Relaxed crystal structures

MnTiO4 (C2/m), relaxed in r2SCAN+U:
{"group": "I2/m", "cell": {"a": 9.932, "b": 2.922, "c": 10.001, "beta": 90.71}, "sites": [["Ti", "4i", 0.3522, 0, 0.1655], ["Mn", "4i", 0.8289, 0, 0.3475], ["O", "4i", 0.1536, 0, 0.2105], ["O", "4i", 0.5478, 0, 0.161], ["O", "4i", 0.796, 0, 0.1593], ["O", "4i", 0.8347, 0, 0.5352]]}
